Relaxed surfaces of ScCo (Pm-3m)

Miller indices refer to the conventional cell with roughly a = 3.1 Å. A slab's termination, or an adsorbate's site, needn't be the most stable one. Unless it was free, the lattice is the bulk crystal's, which may come from another functional.

A (110) slab (12 Co and 12 Sc atoms), relaxed in r2SCAN:
24
Lattice="4.4708 0 0 0 6.179 0 0 0 26.0771" pbc="T T F"
Sc 0 0 7.443
Sc 0 3.09 7.443
Co 2.235 1.545 7.574
Co 2.235 4.634 7.574
Co 0 1.545 9.646
Co 0 4.634 9.646
Sc 2.235 0 9.693
Sc 2.235 3.09 9.693
Sc 0 0 11.913
Co 2.235 1.545 11.937
Sc 0 3.09 11.913
Co 2.235 4.634 11.937
Co 0 1.545 14.14
Co 0 4.634 14.14
Sc 2.235 0 14.164
Sc 2.235 3.09 14.164
Sc 0 0 16.384
Co 2.235 1.545 16.431
Sc 0 3.09 16.384
Co 2.235 4.634 16.431
Co 0 1.545 18.503
Co 0 4.634 18.503
Sc 2.235 0 18.634
Sc 2.235 3.09 18.634

A (111) slab (24 Co and 24 Sc atoms, net moment 2.4 μB), relaxed in r2SCAN with the first 16 atoms held:
48
Lattice="8.9417 0 0 4.4708 7.6268 0 0 0 24.8608" pbc="T T F"
Sc 4.471 2.621 11.072
Sc 8.942 2.621 11.072
Sc 6.706 6.434 11.072
Sc 11.177 6.434 11.072
Co 2.235 1.369 11.978
Co 6.706 1.369 11.978
Co 4.471 5.183 11.978
Co 8.942 5.183 11.978
Sc 4.471 0.118 12.883
Sc 8.942 0.118 12.883
Sc 6.706 3.931 12.883
Sc 11.177 3.931 12.883
Co 4.471 2.68 13.789
Co 8.942 2.68 13.789
Co 6.706 6.493 13.789
Co 11.177 6.493 13.789
Sc 4.469 0.045 7.512
Sc 8.942 0.04 7.512
Sc 6.705 3.86 7.516
Sc 11.18 3.858 7.513
Co 4.47 2.56 8.478
Co 8.942 2.56 8.474
Co 6.705 6.373 8.477
Co 11.177 6.373 8.476
Sc 2.235 1.324 9.269
Sc 6.705 1.324 9.269
Sc 4.471 5.136 9.273
Sc 8.942 5.137 9.271
Co 4.471 0.052 10.118
Co 8.941 0.052 10.128
Co 6.706 3.865 10.131
Co 11.178 3.864 10.124
Sc 2.201 1.407 14.636
Sc 4.484 5.239 14.686
Sc 8.949 5.258 14.684
Sc 6.705 1.397 14.756
Co 4.496 0.168 15.487
Co 11.044 3.899 15.609
Co 8.986 0.214 15.83
Co 6.722 3.954 15.853
Co 8.835 2.91 16.005
Sc 4.25 2.656 16.606
Sc 11.281 6.431 16.627
Sc 6.936 6.698 16.595
Co 1.514 1.607 17.09
Co 5.081 5.023 17.079
Co 5.199 0.544 17.597
Sc 7.224 1.948 17.782

A (221) slab (40 Co and 40 Sc atoms, net moment 4.1 μB), relaxed in r2SCAN:
80
Lattice="8.9417 0 0 0 13.1419 0 0 0 25.4104" pbc="T T F"
Co 2.245 4.61 7.694
Co 8.932 11.181 7.694
Sc 4.644 5.683 8.071
Sc 8.77 5.652 8.063
Sc 2.407 12.223 8.063
Sc 6.533 12.254 8.071
Co 8.924 0.571 8.532
Co 2.253 7.142 8.532
Co 4.481 0.665 8.694
Co 6.696 7.236 8.694
Sc 6.715 2.235 8.925
Sc 4.462 8.806 8.925
Sc 2.221 2.164 8.969
Sc 0.014 8.735 8.969
Co 0.025 3.601 9.574
Co 4.443 3.622 9.58
Co 2.211 10.172 9.574
Co 6.734 10.193 9.58
Sc 2.238 5.051 10.131
Sc 8.939 11.622 10.131
Sc 6.703 5.035 10.188
Sc 4.474 11.606 10.188
Co 4.483 6.524 10.545
Co 6.694 13.095 10.545
Co 8.928 6.502 10.555
Co 2.249 13.073 10.555
Sc 4.475 1.398 11.13
Sc 8.936 1.391 11.085
Sc 2.241 7.962 11.085
Sc 6.702 7.969 11.13
Co 2.231 2.821 11.62
Co 6.711 2.823 11.622
Co 0.004 9.392 11.62
Co 4.466 9.394 11.622
Sc 4.471 4.287 12.2
Sc 8.941 4.277 12.199
Sc 2.236 10.848 12.199
Sc 6.706 10.858 12.2
Co 6.706 5.734 12.713
Co 2.235 5.751 12.697
Co 0.001 12.322 12.697
Co 4.471 12.305 12.713
Sc 2.235 0.627 13.211
Sc 6.707 0.636 13.212
Sc 0.001 7.198 13.211
Sc 4.47 7.207 13.212
Co 4.475 2.093 13.791
Co 8.937 2.09 13.788
Co 2.24 8.661 13.788
Co 6.702 8.664 13.791
Sc 2.231 3.515 14.281
Sc 6.712 3.522 14.326
Sc 0.004 10.086 14.281
Sc 4.465 10.093 14.326
Co 0.012 4.96 14.866
Co 4.457 4.983 14.856
Co 2.223 11.531 14.866
Co 6.72 11.553 14.856
Sc 2.233 6.449 15.222
Sc 0.003 13.02 15.222
Sc 6.709 6.433 15.279
Sc 4.469 13.004 15.279
Co 2.263 1.291 15.831
Co 6.681 1.312 15.836
Co 4.496 7.883 15.836
Co 8.914 7.862 15.831
Sc 4.485 2.749 16.442
Sc 6.692 9.32 16.442
Sc 8.933 2.679 16.486
Sc 2.244 9.25 16.486
Co 2.225 4.248 16.717
Co 0.01 10.819 16.717
Co 6.723 4.342 16.878
Co 4.454 10.913 16.878
Sc 0.173 5.801 17.339
Sc 4.299 5.832 17.348
Sc 2.063 12.372 17.339
Sc 6.878 12.403 17.348
Co 4.461 0.304 17.717
Co 6.716 6.875 17.717

A (211) slab (20 Co and 20 Sc atoms), relaxed in r2SCAN:
40
Lattice="4.4708 0 0 0 10.8689 0 0 0 26.3376" pbc="T T F"
Sc 0 1.788 7.463
Sc 0 7.222 7.463
Co 0 4.417 7.69
Co 0 9.852 7.69
Co 2.235 2.621 8.714
Sc 2.235 5.307 8.738
Co 2.235 8.055 8.714
Sc 2.235 10.741 8.738
Co 0 0.815 9.918
Co 0 6.249 9.918
Sc 0 3.498 10.02
Sc 0 8.932 10.02
Sc 2.235 1.668 11.245
Sc 2.235 7.102 11.245
Co 2.235 4.402 11.27
Co 2.235 9.837 11.27
Co 0 2.55 12.548
Sc 0 5.276 12.536
Co 0 7.985 12.548
Sc 0 10.71 12.536
Co 2.235 0.715 13.79
Sc 2.235 3.424 13.802
Co 2.235 6.149 13.79
Sc 2.235 8.858 13.802
Sc 0 1.597 15.092
Co 0 4.297 15.067
Sc 0 7.031 15.092
Co 0 9.732 15.067
Sc 2.235 5.202 16.317
Sc 2.235 10.636 16.317
Co 2.235 2.45 16.419
Co 2.235 7.885 16.419
Co 0 0.644 17.623
Sc 0 3.392 17.6
Co 0 6.079 17.623
Sc 0 8.827 17.6
Co 2.235 4.282 18.648
Co 2.235 9.717 18.648
Sc 2.235 1.477 18.875
Sc 2.235 6.912 18.875
